Relaxed crystal structures

Rh2Ga5 (C2/c), relaxed in r2SCAN:
{"group": "C2/c", "cell": {"a": 13.067, "b": 4.753, "c": 7.371, "beta": 103.78}, "sites": [["Rh", "8f", 0.108, 0.1454, 0.0718], ["Ga", "4e", 0, 0.834, 0.25], ["Ga", "8f", 0.0797, 0.3486, 0.4207], ["Ga", "8f", 0.2299, 0.0688, 0.8468]]}

Mg3Zn3Ga8 (Immm), relaxed in r2SCAN:
{"group": "Immm", "cell": {"a": 4.093, "b": 9.921, "c": 12.034}, "sites": [["Mg", "2a", 0, 0, 0], ["Mg", "4i", 0, 0, 0.2987], ["Zn", "2d", 0.5, 0, 0.5], ["Zn", "4h", 0, 0.1741, 0.5], ["Ga", "8l", 0, 0.2925, 0.1443], ["Ga", "8l", 0, 0.3727, 0.3518]]}

NaPt2Ga4 (Pnma), relaxed in r2SCAN:
{"group": "Pnma", "cell": {"a": 16.343, "b": 4.255, "c": 6.922}, "sites": [["Na", "4c", 0.1447, 0.25, 0.0419], ["Pt", "4c", 0.2132, 0.25, 0.5602], ["Pt", "4c", 0.4673, 0.25, 0.7545], ["Ga", "4c", 0.0641, 0.25, 0.4596], ["Ga", "4c", 0.3086, 0.25, 0.2605], ["Ga", "4c", 0.3149, 0.25, 0.8484], ["Ga", "4c", 0.462, 0.25, 0.3785]]}

Lu3Cu3Ga8 (Immm), relaxed in r2SCAN:
{"group": "Immm", "cell": {"a": 4.147, "b": 9.349, "c": 12.051}, "sites": [["Lu", "2a", 0, 0, 0], ["Lu", "4i", 0, 0, 0.3037], ["Cu", "2d", 0.5, 0, 0.5], ["Cu", "4h", 0, 0.1879, 0.5], ["Ga", "8l", 0, 0.2902, 0.1298], ["Ga", "8l", 0, 0.3657, 0.3458]]}

Ca3Zn3Ga8 (Immm), relaxed in r2SCAN:
{"group": "Immm", "cell": {"a": 4.295, "b": 9.644, "c": 12.72}, "sites": [["Ca", "2a", 0, 0, 0], ["Ca", "4i", 0, 0, 0.3015], ["Zn", "2d", 0.5, 0, 0.5], ["Zn", "4h", 0, 0.1872, 0.5], ["Ga", "8l", 0, 0.2831, 0.1437], ["Ga", "8l", 0, 0.3665, 0.3448]]}

Ca3Cd3Ga8 (Immm), relaxed in r2SCAN:
{"group": "Immm", "cell": {"a": 4.379, "b": 9.793, "c": 13.432}, "sites": [["Ca", "2a", 0, 0, 0], ["Ca", "4i", 0, 0, 0.3007], ["Cd", "2d", 0.5, 0, 0.5], ["Cd", "4h", 0, 0.2009, 0.5], ["Ga", "8l", 0, 0.2734, 0.1534], ["Ga", "8l", 0, 0.3715, 0.338]]}

Ir2Ga5 (C2/c), relaxed in r2SCAN:
{"group": "C2/c", "cell": {"a": 13.134, "b": 4.777, "c": 7.47, "beta": 104.1}, "sites": [["Ir", "8f", 0.1091, 0.152, 0.0706], ["Ga", "4e", 0, 0.847, 0.25], ["Ga", "8f", 0.0783, 0.3486, 0.4207], ["Ga", "8f", 0.2252, 0.0826, 0.8413]]}

AcIr2Ga4 (Pnma), relaxed in r2SCAN:
{"group": "Pnma", "cell": {"a": 17.649, "b": 4.206, "c": 7.188}, "sites": [["Ac", "4c", 0.1144, 0.25, 0.0289], ["Ir", "4c", 0.2352, 0.25, 0.5569], ["Ir", "4c", 0.4662, 0.25, 0.8556], ["Ga", "4c", 0.0975, 0.25, 0.5023], ["Ga", "4c", 0.295, 0.25, 0.2412], ["Ga", "4c", 0.3156, 0.25, 0.8527], ["Ga", "4c", 0.4584, 0.25, 0.2208]]}

Zr3ZnGa3 (C2/m), relaxed in r2SCAN:
{"group": "C2/m", "cell": {"a": 10.224, "b": 4.006, "c": 13.279, "beta": 109.24}, "sites": [["Zr", "4i", 0.0179, 0, 0.3736], ["Zr", "4i", 0.107, 0, 0.9218], ["Zr", "4i", 0.2402, 0, 0.2239], ["Zn", "4i", 0.2654, 0, 0.6129], ["Ga", "4i", 0.3693, 0, 0.4551], ["Ga", "4i", 0.3851, 0, 0.9263], ["Ga", "4i", 0.4804, 0, 0.7734]]}
